Relaxed point defects in CaGeO3 (Pnma)

Each is one defect in a periodic cell, named by the atoms that it adds and removes. Nearby atoms may have rearranged, and its site needn't be the most stable one. Unless it was free, the lattice is the bulk crystal's, which may come from another functional.

La in place of one Ca atom (Ca15Ge16LaO48, charge +1), loosely relaxed in r2SCAN:
80
Lattice="0 0 10.5217 -5.2854 -7.4484 5.2609 5.2854 -7.4484 5.2609" pbc="T T T"
Ca -0.181 -1.884 2.656
O 1.14 -3.463 3.762
O -1.513 -3.453 4.133
O -0.063 -5.586 4.889
Ca -2.455 -5.586 5.301
Ca 2.789 -5.587 5.261
Ge -0.008 -3.73 5.254
Ge 0.012 -0.027 5.294
O 0.059 -1.872 5.622
O -3.8 -7.175 6.404
O 1.493 -7.172 6.391
O 1.491 -4 6.393
O 4.111 -7.245 6.712
O -1.139 -7.175 6.761
O -1.141 -3.998 6.758
O -2.588 -9.307 7.519
O 2.694 -9.316 7.545
Ca 0.185 -5.586 7.85
Ca -0.189 -9.305 7.931
Ge -2.621 -7.463 7.892
Ge 2.61 -7.473 7.879
Ge -2.622 -3.71 7.892
Ge 2.609 -3.699 7.879
Ca -0.188 -1.868 7.931
O 2.654 -5.586 8.217
O -2.706 -5.587 8.258
O 1.135 -10.91 9.017
O -4.149 -7.713 9.025
O 1.134 -7.693 9.016
O 1.136 -3.478 9.019
O -1.505 -10.899 9.368
O -1.508 -7.72 9.398
O 3.809 -7.673 9.36
O -1.507 -3.453 9.394
O -0.084 -13.034 10.192
O -0.061 -5.586 10.159
Ge -0.002 -11.149 10.484
Ca -2.817 -9.325 10.495
Ca 2.467 -9.288 10.471
Ge -0.001 -7.444 10.525
Ge -0.002 -3.729 10.525
Ge -0.002 -0.023 10.485
Ca -2.449 -5.587 10.576
Ca 2.824 -5.586 10.57
O 0.077 -9.302 10.868
O 0.076 -1.87 10.868
O 1.515 -7.185 11.641
O 1.513 -3.988 11.644
O 1.483 -11.447 11.668
O -3.763 -7.195 11.651
O -1.176 -11.375 11.97
O -1.126 -7.184 12.031
O 4.152 -7.198 12.019
O -1.128 -3.989 12.028
O -2.592 -9.304 12.807
O 2.697 -9.314 12.779
La 0.099 -13.035 13.131
Ge 2.64 -7.453 13.144
Ca 0.198 -5.586 13.108
Ge 2.639 -3.72 13.144
Ca -0.182 -9.289 13.178
Ge -2.639 -7.441 13.155
Ge -2.639 -3.73 13.155
O -2.712 -5.586 13.517
O 2.594 -5.586 13.49
O 1.138 -10.908 14.289
O -4.153 -7.71 14.276
O 1.138 -7.71 14.281
O -1.474 -10.946 14.617
O 3.778 -7.721 14.632
O -1.515 -7.718 14.659
O -0.037 -13.034 15.491
Ca -2.819 -9.332 15.733
Ge 0.012 -11.144 15.816
Ca 2.469 -9.296 15.755
Ge -0.007 -7.441 15.776
O 0.06 -9.3 16.144
O 1.521 -11.426 16.915
O -1.136 -11.423 17.276
Ca 0.178 -13.033 18.369

One O vacancy (Ca16Ge16O47, charge +2), loosely relaxed in r2SCAN:
79
Lattice="0 0 10.5217 -5.2854 -7.4484 5.2609 5.2854 -7.4484 5.2609" pbc="T T T"
Ge 2.605 -3.717 2.659
Ca -0.201 -1.853 2.658
O 1.111 -3.43 3.734
O -1.524 -3.482 4.15
O -0.044 -5.589 4.879
Ca -2.472 -5.603 5.25
Ge 0.031 -3.727 5.221
Ca 2.829 -5.588 5.293
O 0.039 -1.866 5.613
O -3.772 -7.198 6.39
O 1.507 -7.187 6.399
O 1.533 -3.982 6.363
O 4.124 -7.238 6.729
O -1.044 -4.032 6.732
O -1.129 -7.177 6.769
O -2.558 -9.314 7.518
O 2.682 -9.312 7.589
Ca 0.258 -5.615 7.843
Ge -2.468 -3.768 7.761
Ge 2.641 -11.173 7.899
Ge -2.646 -7.458 7.886
Ge 2.641 -7.44 7.901
Ca -0.153 -1.824 7.922
Ca -0.179 -9.284 7.967
O 2.628 -5.565 8.248
O -2.78 -5.525 8.289
O 1.129 -10.936 9.026
O -4.163 -7.696 9.006
O 1.137 -7.674 9.027
O 1.151 -3.454 9.019
O -1.536 -10.914 9.412
O -1.524 -7.683 9.39
O 3.784 -7.673 9.389
O -1.599 -3.456 9.381
O -0.043 -13.032 10.204
O -0.059 -5.572 10.156
Ge -0.024 -11.164 10.518
Ca -2.834 -9.298 10.486
Ca 2.459 -9.283 10.47
Ge -5.28 -7.45 10.517
Ge -0.009 -7.441 10.515
Ge 0.006 -3.729 10.523
Ca -2.446 -5.608 10.585
Ca 2.784 -5.632 10.56
O 0.062 -9.309 10.843
O 0.016 -1.87 10.847
O -3.792 -7.188 11.649
O 1.518 -3.977 11.637
O 1.495 -7.208 11.661
O 1.467 -11.441 11.758
O -1.116 -11.421 12.031
O -1.128 -7.203 12.026
O 4.13 -7.2 12.005
O -1.154 -3.971 12.006
O -2.58 -9.308 12.8
O 2.587 -9.369 12.851
Ca 0.127 -13.11 13.061
Ge -2.63 -11.164 13.123
Ca -0.184 -9.252 13.137
Ge -2.638 -7.449 13.148
Ca 0.167 -5.576 13.102
Ge 2.622 -7.435 13.165
O -2.713 -5.585 13.474
O 2.536 -5.586 13.522
O -4.138 -7.701 14.285
O 1.144 -7.738 14.299
O -1.358 -10.846 14.606
O 3.806 -7.69 14.61
O -1.504 -7.714 14.661
O -0.034 -12.965 15.384
Ca -2.85 -9.304 15.726
Ca 2.565 -9.216 15.829
Ge -5.275 -7.45 15.774
Ge 0.006 -7.436 15.772
Ge -0.128 -11.188 15.968
O 0.159 -9.354 16.104
O 1.507 -11.42 16.84
O -1.172 -11.49 17.374
Ca 0.176 -13.096 18.432

One Ca vacancy (Ca15Ge16O48, charge -2), loosely relaxed in r2SCAN:
79
Lattice="0 0 10.5217 -5.2854 -7.4484 5.2609 5.2854 -7.4484 5.2609" pbc="T T T"
Ca -0.197 -1.832 2.669
O 1.121 -3.464 3.741
O -1.507 -3.443 4.123
O -0.085 -5.588 4.89
Ca -2.463 -5.587 5.325
Ca 2.887 -5.588 5.337
Ge 0.001 -3.715 5.26
O 0.066 -1.852 5.626
O -3.707 -7.265 6.32
O 1.516 -7.181 6.373
O 1.513 -3.995 6.376
O 4.142 -7.212 6.749
O -1.122 -7.2 6.759
O -1.125 -3.975 6.756
O -2.576 -9.321 7.525
O 2.7 -9.31 7.531
Ge 2.634 -11.17 7.894
Ca -0.211 -9.309 7.93
Ge -2.7 -7.419 7.884
Ge 2.678 -7.419 7.888
Ca 0.145 -5.587 7.856
Ca -0.211 -1.868 7.929
O -2.591 -5.588 8.232
O 2.486 -5.588 8.258
O 1.118 -10.905 9.012
O 1.138 -7.73 9.011
O 1.14 -3.446 9.013
O -4.098 -7.8 9.056
O -1.504 -10.915 9.393
O -1.504 -7.717 9.389
O 3.764 -7.732 9.407
O -1.502 -3.458 9.387
O -0.037 -13.037 10.121
O -0.072 -5.588 10.161
Ca -2.82 -9.319 10.48
Ca 2.442 -9.318 10.487
Ge 0.001 -7.451 10.513
Ca -2.47 -5.59 10.531
Ca 2.877 -5.589 10.528
Ge 0.002 -3.725 10.512
Ge 0.009 -14.863 10.569
Ge 0.01 -11.211 10.569
O 0.052 -9.305 10.884
O 0.053 -1.871 10.886
O 1.578 -11.359 11.585
O -3.765 -7.175 11.649
O 1.518 -7.162 11.638
O 1.518 -4.014 11.642
O -1.143 -11.415 12.008
O -1.131 -7.177 12.028
O 4.157 -7.177 12.015
O -1.132 -3.998 12.025
O -2.584 -9.315 12.79
O 2.709 -9.304 12.786
Ge -2.607 -11.206 13.148
Ge 2.586 -11.205 13.147
Ge 2.652 -7.452 13.149
Ca 0.2 -5.588 13.111
Ca -0.195 -9.346 13.19
Ge -2.652 -7.456 13.156
O -2.695 -5.589 13.535
O 2.583 -5.588 13.53
O 1.191 -10.823 14.322
O -4.169 -7.72 14.27
O 1.119 -7.712 14.261
O -1.508 -7.733 14.647
O -1.519 -10.893 14.665
O 3.779 -7.708 14.656
O -0.029 -13.036 15.442
Ge 0.016 -14.865 15.729
Ge 0.015 -11.206 15.73
Ca -2.842 -9.307 15.747
Ca 2.467 -9.302 15.743
Ge 0.001 -7.461 15.782
O 0.067 -9.324 16.149
O 1.519 -11.451 16.913
O -1.13 -11.448 17.273
Ca 0.202 -13.037 18.348
Ge -2.633 -11.172 18.411

One Ca vacancy (Ca15Ge16O48, charge -1, atomic moments summing to 0.9 μB), loosely relaxed in r2SCAN:
79
Lattice="0 0 10.5217 -5.2854 -7.4484 5.2609 5.2854 -7.4484 5.2609" pbc="T T T"
Ca -0.188 -1.84 2.66
O 1.126 -3.469 3.749
O -1.504 -3.443 4.12
O -0.085 -5.587 4.898
Ge -5.263 -7.419 5.299
Ca -2.468 -5.587 5.327
Ca 2.874 -5.585 5.332
Ge -0.002 -3.72 5.26
O 0.066 -1.857 5.62
O -3.712 -7.27 6.328
O 1.513 -7.182 6.376
O 1.509 -3.993 6.38
O 4.129 -7.235 6.733
O -1.127 -7.211 6.759
O -1.13 -3.964 6.756
O -2.577 -9.323 7.538
O 2.692 -9.308 7.532
Ca 0.139 -5.587 7.847
Ge 2.638 -11.173 7.893
Ca -0.203 -9.301 7.938
Ge -2.696 -7.416 7.885
Ge 2.667 -7.425 7.89
Ca -0.201 -1.877 7.937
O -2.587 -5.589 8.23
O 2.511 -5.588 8.243
O 1.127 -10.913 9.012
O 1.145 -7.715 9.018
O 1.146 -3.461 9.02
O -4.101 -7.788 9.056
O -1.495 -10.925 9.383
O -1.502 -7.715 9.386
O 3.77 -7.727 9.399
O -1.5 -3.461 9.383
O -0.036 -13.036 10.142
O -0.064 -5.588 10.164
Ca -2.805 -9.323 10.483
Ca 2.452 -9.317 10.493
Ge -5.271 -7.439 10.474
Ge -0.002 -7.45 10.516
Ca -2.47 -5.589 10.534
Ca 2.852 -5.588 10.526
Ge -0.002 -3.727 10.515
Ge 0.02 -11.206 10.562
O 0.057 -9.306 10.872
O 0.057 -1.87 10.872
O 1.571 -11.354 11.592
O -3.772 -7.176 11.649
O 1.515 -7.169 11.643
O 1.513 -4.008 11.646
O -1.161 -11.389 11.99
O -1.133 -7.184 12.026
O 4.155 -7.181 12.008
O -1.136 -3.992 12.023
O -2.593 -9.315 12.794
O 2.708 -9.301 12.802
Ge -2.618 -11.198 13.15
Ge 2.59 -11.209 13.147
Ca 0.188 -5.587 13.112
Ge 2.644 -3.727 13.15
Ca -0.19 -9.34 13.181
Ge -2.647 -7.452 13.154
Ge 2.644 -7.448 13.15
O -2.693 -5.588 13.531
O 2.588 -5.588 13.52
O 1.185 -10.838 14.32
O -4.161 -7.711 14.27
O 1.124 -7.707 14.268
O -1.505 -7.732 14.645
O 3.788 -7.698 14.648
O -1.514 -10.898 14.656
O -0.04 -13.037 15.468
Ge 0.013 -11.186 15.735
Ca 2.481 -9.301 15.743
Ca -2.832 -9.309 15.752
Ge -0.002 -7.455 15.782
O 0.067 -9.32 16.142
O 1.511 -11.449 16.914
O -1.133 -11.444 17.266
Ca 0.193 -13.036 18.359

One Ge vacancy (Ca16Ge15O48, charge -4), loosely relaxed in r2SCAN:
79
Lattice="0 0 10.5217 -5.2854 -7.4484 5.2609 5.2854 -7.4484 5.2609" pbc="T T T"
Ca -0.151 -1.711 2.433
Ge -2.642 -3.725 2.63
O 1.085 -3.401 3.723
O -1.496 -3.43 4.124
O -0.17 -5.581 4.919
Ca 3.101 -5.774 5.326
Ca -2.673 -5.713 5.259
Ge -0.017 -3.715 5.268
Ge 0 -0.003 5.261
O 0.049 -1.868 5.743
O 1.563 -4.051 6.316
O 1.507 -7.165 6.36
O -3.691 -7.289 6.52
O -1.044 -7.248 6.829
O -1.134 -3.998 6.765
O 4.039 -7.23 6.891
O -2.545 -9.368 7.498
O 2.691 -9.339 7.539
Ca 0.205 -5.554 7.778
Ca -0.173 -9.354 7.865
Ge -2.6 -7.472 7.91
Ge 2.631 -7.439 7.947
Ge -2.642 -3.726 7.889
Ge 2.642 -3.727 7.89
Ca -0.26 -1.718 8.167
O -2.667 -5.603 8.274
O 2.496 -5.572 8.331
O 1.108 -3.457 8.937
O 1.161 -10.831 9.033
O -4.162 -7.782 9.047
O 1.105 -7.762 9.013
O -1.503 -10.849 9.402
O -1.518 -7.782 9.427
O -1.562 -3.507 9.372
O 3.724 -7.728 9.489
O -0.092 -5.609 10.086
O 0.055 -12.888 10.285
Ge 0.005 -11.13 10.538
Ca 2.476 -9.355 10.492
Ca -2.914 -9.349 10.46
Ge 0 -7.451 10.521
Ge -0.005 -3.773 10.504
Ca 2.914 -5.555 10.58
Ca -2.476 -5.547 10.552
O -0.054 -2.015 10.752
O 0.091 -9.294 10.956
O -3.725 -7.173 11.555
O 1.517 -7.119 11.614
O 1.503 -4.053 11.64
O 1.561 -11.397 11.67
O -1.105 -7.14 12.029
O 4.162 -7.12 11.998
O -1.161 -4.068 12.008
O -1.109 -11.445 12.104
O -2.498 -9.329 12.712
O 2.665 -9.298 12.768
Ca 0.258 -13.181 12.879
Ge -2.631 -7.462 13.095
Ge 2.599 -7.43 13.131
Ca 0.171 -5.547 13.177
Ge 2.643 -3.726 13.152
Ca -0.205 -9.349 13.263
O -2.69 -5.561 13.5
O 2.545 -5.533 13.544
O -4.038 -7.669 14.153
O 1.041 -7.654 14.212
O 1.135 -10.903 14.279
O 3.686 -7.616 14.525
O -1.564 -10.851 14.726
O -1.509 -7.738 14.681
O -0.049 -13.034 15.301
Ca -3.098 -9.13 15.718
Ge 0.015 -11.187 15.774
Ca 2.661 -9.196 15.779
Ge -0.001 -7.45 15.782
O 0.166 -9.321 16.122
O 1.497 -11.468 16.917
O -1.086 -11.501 17.318
Ca 0.155 -13.187 18.604

One Ge vacancy (Ca16Ge15O48, charge -3, atomic moments summing to 0.9 μB), loosely relaxed in r2SCAN:
79
Lattice="0 0 10.5217 -5.2854 -7.4484 5.2609 5.2854 -7.4484 5.2609" pbc="T T T"
Ca -0.159 -1.729 2.461
O 1.091 -3.404 3.726
O -1.496 -3.431 4.122
O -0.161 -5.579 4.926
Ca 3.065 -5.752 5.341
Ca -2.627 -5.704 5.265
Ge -0.014 -3.711 5.267
Ge -0.001 -0.003 5.26
O 0.049 -1.864 5.734
O 1.56 -4.044 6.322
O 1.505 -7.173 6.363
O -3.699 -7.291 6.518
O -1.053 -7.246 6.823
O -1.137 -3.987 6.768
O 4.038 -7.233 6.88
O -2.548 -9.365 7.497
O 2.686 -9.338 7.535
Ca 0.206 -5.554 7.773
Ca -0.169 -9.356 7.86
Ge -2.597 -7.483 7.916
Ge 2.624 -7.447 7.945
Ge -2.643 -3.727 7.891
Ge 2.643 -3.727 7.89
Ca -0.238 -1.721 8.14
O -2.673 -5.603 8.25
O 2.511 -5.576 8.315
O 1.11 -3.462 8.947
O 1.16 -10.839 9.037
O -4.158 -7.775 9.042
O 1.106 -7.761 9.015
O -1.503 -10.863 9.401
O -1.518 -7.779 9.427
O -1.556 -3.508 9.38
O 3.73 -7.73 9.479
O -0.093 -5.612 10.086
O 0.06 -12.892 10.297
Ge 0.001 -11.117 10.538
Ca -2.911 -9.349 10.468
Ca 2.487 -9.348 10.497
Ge 0 -7.451 10.521
Ca -2.488 -5.553 10.547
Ge -0.001 -3.784 10.504
Ca 2.911 -5.554 10.572
O -0.058 -2.008 10.745
O 0.093 -9.29 10.957
O -3.732 -7.171 11.563
O 1.517 -7.123 11.615
O 1.503 -4.039 11.641
O 1.556 -11.394 11.662
O -1.107 -7.142 12.027
O 4.157 -7.126 12.001
O -1.161 -4.06 12.004
O -1.11 -11.441 12.094
O -2.511 -9.327 12.726
O 2.673 -9.299 12.794
Ca 0.24 -13.177 12.904
Ge -2.626 -7.456 13.096
Ge 2.597 -7.419 13.127
Ca 0.166 -5.546 13.183
Ge -2.643 -3.726 13.152
Ge 2.642 -3.727 13.152
Ca -0.207 -9.349 13.268
O -2.684 -5.564 13.504
O 2.547 -5.537 13.545
O -4.036 -7.666 14.163
O 1.051 -7.656 14.217
O 1.136 -10.914 14.275
O 3.695 -7.615 14.527
O -1.56 -10.858 14.719
O -1.506 -7.729 14.678
O -0.05 -13.038 15.309
Ca -3.063 -9.149 15.701
Ge 0.012 -11.191 15.775
Ca 2.617 -9.203 15.772
Ge -0.001 -7.45 15.781
O 0.157 -9.323 16.115
O 1.495 -11.469 16.92
O -1.092 -11.499 17.317
Ca 0.163 -13.172 18.581

One interstitial Ca atom (Ca17Ge16O48, charge +2), loosely relaxed in r2SCAN:
81
Lattice="0 0 10.5217 -5.2854 -7.4484 5.2609 5.2854 -7.4484 5.2609" pbc="T T T"
Ca -0.193 -1.865 2.66
O 1.111 -3.494 3.741
O -1.558 -3.37 4.193
O -0.123 -5.563 4.945
Ge -5.25 -7.432 5.305
Ge -0.003 -7.442 5.268
Ca 2.874 -5.582 5.27
Ca -2.484 -5.54 5.328
Ge 0.109 -3.765 5.269
O 0.301 -1.864 5.68
O 1.549 -7.153 6.33
O -3.76 -7.185 6.4
O 1.56 -4.049 6.413
O -1.126 -7.202 6.771
O 4.201 -7.218 6.816
O -1.074 -3.851 6.842
O 2.61 -9.314 7.529
O -2.627 -9.313 7.551
Ca -0.346 -9.313 7.812
Ge 2.655 -7.388 7.824
Ge -2.657 -7.444 7.881
Ca 0.187 -5.557 7.872
Ge -2.65 -3.758 7.985
O -2.726 -5.578 8.178
Ca -0.028 -1.865 8.185
O 2.656 -5.592 8.273
O 0.987 -11.056 8.864
O 0.987 -7.571 8.863
O -4.175 -7.684 8.998
O 1.181 -3.52 9.063
O -1.566 -11.001 9.397
O -1.567 -7.625 9.399
O 3.726 -7.808 9.455
O -1.488 -3.589 9.474
Ca 1.861 -9.313 9.674
O 0.026 -13.025 10.244
O 0.029 -5.602 10.244
Ge -0.038 -11.206 10.522
Ca -2.713 -9.314 10.506
Ge -5.175 -7.413 10.53
Ge -0.038 -7.421 10.522
Ca -2.41 -5.595 10.531
Ca 2.8 -5.639 10.59
Ge 0.036 -3.746 10.566
O -0.136 -9.313 10.715
O 0.071 -1.865 10.828
Ca 3.482 -9.312 11.291
O 1.608 -11.139 11.572
O 1.61 -7.489 11.57
O -3.723 -7.127 11.671
O 1.524 -3.995 11.665
O -1.095 -11.427 12.039
O -1.093 -7.2 12.041
O 4.213 -7.327 12.106
O -1.086 -3.961 12.074
O -2.583 -9.313 12.827
Ca -0.13 -9.315 13.142
Ge -2.631 -3.789 13.084
Ge 2.629 -3.734 13.144
Ca 0.154 -13.036 13.165
Ge -2.606 -11.178 13.175
Ge -2.606 -7.448 13.175
Ge 2.635 -7.421 13.247
Ca 0.153 -5.589 13.166
O 2.742 -9.314 13.265
O 2.558 -5.601 13.439
O -2.627 -5.585 13.534
O 1.088 -10.999 14.262
O -4.107 -7.656 14.32
O 1.085 -7.629 14.26
O -1.488 -10.912 14.66
O -1.491 -7.713 14.664
O 3.794 -7.589 14.739
O -0.126 -13.064 15.465
Ca -2.787 -9.313 15.747
Ca 2.475 -9.314 15.721
Ge -0.003 -11.186 15.79
O 0.094 -9.314 16.111
O 1.547 -11.476 16.854
O -1.128 -11.426 17.29
Ca 0.187 -13.069 18.394

One interstitial Ge atom (Ca16Ge17O48, charge +4), loosely relaxed in r2SCAN:
81
Lattice="0 0 10.5217 -5.2854 -7.4484 5.2609 5.2854 -7.4484 5.2609" pbc="T T T"
Ge -2.613 -3.697 2.619
Ge 2.617 -3.698 2.64
Ca -0.118 -1.876 2.676
O 1.16 -3.464 3.787
O -1.489 -3.5 4.123
O 0.104 -5.586 4.915
Ca -2.163 -5.586 5.099
Ca 2.832 -5.586 5.246
Ge 0.044 -7.436 5.267
Ge 0.044 -3.736 5.267
Ge 0.026 -0.071 5.358
O 0.012 -1.911 5.598
O -3.636 -7.152 6.138
O 1.589 -7.196 6.405
O 1.587 -3.976 6.407
O 4.538 -6.932 6.685
O -1.124 -7.126 6.79
O -1.124 -4.045 6.788
O -2.676 -9.251 7.537
O 2.867 -9.22 7.537
Ca -0.278 -9.212 7.873
Ge -2.682 -7.446 7.895
Ca 0.197 -5.585 7.886
Ca -0.278 -1.96 7.873
Ge 2.524 -7.477 7.975
O -3.256 -5.586 7.989
Ge 2.525 -3.694 7.974
O 2.55 -5.586 8.28
O 1.138 -10.743 8.909
O -4.215 -7.666 9.028
O 1.078 -7.735 9.049
O 1.079 -3.435 9.05
O -1.558 -10.881 9.41
O -1.572 -7.552 9.384
O 3.769 -7.545 9.42
O -1.571 -3.62 9.381
O 0.118 -13.034 9.988
O 0.002 -5.585 10.198
Ge 0.006 -10.983 10.314
Ge 0.007 -0.189 10.313
Ca -2.827 -9.266 10.496
Ca 2.526 -9.271 10.479
Ge -0.025 -7.416 10.55
Ge -0.026 -3.755 10.549
Ca -2.522 -5.585 10.607
Ca 2.75 -5.584 10.749
O 0.005 -9.27 10.885
O 0.006 -1.901 10.884
O 1.648 -11.469 11.401
O -3.712 -7.333 11.637
Ge 0.695 -13.035 11.718
O 1.496 -7.234 11.674
O 1.494 -3.938 11.677
O -0.748 -11.688 11.945
O -1.132 -7.171 12.03
O -1.133 -4 12.028
O 4.148 -7.336 12.079
O -2.419 -9.399 12.796
O 2.61 -9.369 12.797
Ge -2.612 -7.475 13.141
Ca 0.207 -5.585 13.104
Ge 2.602 -11.173 13.155
Ca -0.119 -9.296 13.198
Ge 2.616 -7.474 13.161
O -2.761 -5.586 13.43
O 2.646 -5.586 13.439
Ca -0.513 -13.034 13.877
O -4.147 -7.877 14.167
O 1.069 -10.955 14.289
O 1.158 -7.708 14.306
O -1.49 -7.672 14.646
O -1.515 -11.074 14.678
O 3.727 -7.738 14.673
Ca -2.76 -9.349 15.741
Ca 2.459 -9.354 15.758
O 0.015 -13.034 15.895
Ge 0.027 -11.1 15.88
O 0.013 -9.26 16.12
O 1.572 -11.286 16.899
O -1.14 -11.284 17.337
Ca 0.187 -13.034 18.24

One interstitial Ge atom (Ca16Ge17O48, charge +2), loosely relaxed in r2SCAN:
81
Lattice="0 0 10.5217 -5.2854 -7.4484 5.2609 5.2854 -7.4484 5.2609" pbc="T T T"
Ge 2.622 -3.697 2.625
Ca -0.158 -1.82 2.684
O 1.134 -3.447 3.736
O -1.499 -3.493 4.111
O 0.064 -5.586 4.885
Ca -2.191 -5.585 5.126
Ge 0.035 -3.714 5.232
Ca 2.809 -5.586 5.28
O 0.05 -1.858 5.537
O -3.61 -7.204 6.21
O 1.537 -7.237 6.344
O 1.536 -3.935 6.346
O -1.073 -7.233 6.74
O 4.167 -7.178 6.735
O -1.075 -3.939 6.737
O -2.644 -9.275 7.531
O 2.763 -9.303 7.563
Ca -0.207 -9.279 7.861
Ge -2.594 -7.456 7.909
Ge 2.568 -7.488 7.863
Ca 0.111 -5.585 7.856
Ge -2.595 -3.716 7.909
Ge 2.569 -3.683 7.864
Ca -0.208 -1.893 7.862
O -2.486 -5.586 8.15
O 2.429 -5.586 8.229
O 1.094 -10.874 8.965
O 1.121 -7.749 9.021
O -4.165 -7.579 8.995
O 1.123 -3.422 9.023
O -1.555 -10.899 9.395
O -1.494 -7.732 9.392
O 3.764 -7.574 9.41
O -1.492 -3.439 9.389
O 0.057 -13.034 10.218
O -0.04 -5.585 10.167
Ge -0.054 -11.042 10.424
Ge -0.053 -0.129 10.423
Ca -2.824 -9.288 10.503
Ca 2.495 -9.286 10.46
Ge -0.006 -7.44 10.526
Ca -2.502 -5.586 10.54
Ge -0.006 -3.731 10.526
Ge -5.258 -7.474 10.583
Ca 2.737 -5.584 10.698
O 0.079 -9.292 10.911
O 0.08 -1.879 10.91
O 1.675 -11.416 11.473
O -3.725 -7.281 11.633
O 1.504 -7.204 11.65
O 1.502 -3.967 11.654
Ge 0.845 -13.035 12.025
O -1.119 -11.443 11.995
O -1.131 -7.173 12.013
O -1.133 -3.997 12.011
O 4.155 -7.303 12.071
O -2.523 -9.317 12.823
O 2.64 -9.345 12.792
Ge -2.63 -7.453 13.138
Ge 2.622 -7.475 13.146
Ca 0.202 -5.584 13.081
Ge -2.631 -3.718 13.139
Ca -0.158 -9.353 13.207
O -2.744 -5.586 13.459
O 2.63 -5.586 13.46
Ca -0.694 -13.035 13.816
O -4.192 -7.745 14.224
O 1.122 -11.043 14.258
O 1.132 -7.723 14.255
O -1.501 -7.678 14.635
O -1.519 -11.045 14.668
O 3.728 -7.72 14.658
Ca -2.789 -9.334 15.721
O -0.026 -13.034 15.848
Ge 0.028 -11.146 15.844
Ca 2.462 -9.333 15.764
Ge 0.035 -7.458 15.753
O 0.05 -9.313 16.058
O 1.559 -11.339 16.896
O -1.133 -11.318 17.329
Ca 0.17 -13.034 18.325

One interstitial Ge atom (Ca16Ge17O48, charge +3, atomic moments summing to 0.9 μB), loosely relaxed in r2SCAN:
81
Lattice="0 0 10.5217 -5.2854 -7.4484 5.2609 5.2854 -7.4484 5.2609" pbc="T T T"
Ge 2.618 -3.695 2.623
Ca -0.139 -1.845 2.678
O 1.141 -3.454 3.751
O -1.502 -3.501 4.126
O 0.087 -5.586 4.898
Ca -2.165 -5.586 5.122
Ge 0.039 -3.721 5.245
Ca 2.805 -5.586 5.262
Ge 0.027 -0.043 5.339
O 0.033 -1.881 5.562
O -3.661 -7.173 6.217
O 1.556 -7.226 6.365
O 1.555 -3.946 6.368
O 4.265 -7.113 6.725
O -1.096 -7.176 6.76
O -1.098 -3.996 6.758
O -2.656 -9.264 7.515
O 2.805 -9.279 7.56
Ca -0.217 -9.25 7.865
Ge -2.614 -7.461 7.915
Ge 2.587 -7.478 7.886
Ca 0.189 -5.585 7.853
Ge -2.615 -3.71 7.914
Ge 2.587 -3.693 7.887
Ca -0.218 -1.921 7.866
O -2.823 -5.586 8.091
O 2.503 -5.585 8.244
O 1.106 -10.837 8.958
O 1.124 -7.729 9.022
O -4.185 -7.611 9.004
O 1.125 -3.442 9.024
O -1.568 -10.877 9.394
O -1.517 -7.676 9.393
O 3.779 -7.56 9.413
O -1.516 -3.495 9.39
O 0.053 -13.035 10.163
O -0.051 -5.586 10.154
Ge -0.058 -10.999 10.384
Ge -0.058 -0.172 10.383
Ca -2.833 -9.274 10.505
Ca 2.503 -9.268 10.45
Ge -0.007 -7.423 10.528
Ge -0.008 -3.749 10.528
Ca -2.519 -5.586 10.555
Ca 2.759 -5.584 10.712
O 0.064 -9.271 10.9
O 0.064 -1.9 10.9
O 1.624 -11.447 11.48
O -3.72 -7.305 11.64
O 1.503 -7.202 11.653
O 1.5 -3.969 11.657
Ge 0.793 -13.035 11.88
O -1.021 -11.507 11.984
O -1.128 -7.168 12.02
O -1.13 -4.003 12.018
O 4.154 -7.313 12.075
O 2.629 -9.356 12.776
O -2.481 -9.341 12.819
Ge -2.62 -7.457 13.141
Ge 2.618 -7.476 13.144
Ca 0.207 -5.585 13.091
Ge -2.62 -3.715 13.141
Ca -0.14 -9.328 13.201
O -2.758 -5.586 13.459
O 2.645 -5.586 13.453
Ca -0.599 -13.034 13.842
O -4.18 -7.783 14.217
O 1.102 -11.011 14.267
O 1.139 -7.717 14.27
O -1.506 -11.059 14.672
O -1.503 -7.67 14.65
O 3.716 -7.742 14.657
Ca -2.783 -9.351 15.711
Ca 2.452 -9.347 15.766
Ge 0.039 -7.45 15.767
O 0.004 -13.034 15.872
Ge 0.028 -11.128 15.86
O 0.034 -9.29 16.083
O 1.564 -11.315 16.903
O -1.133 -11.307 17.333
Ca 0.174 -13.034 18.304
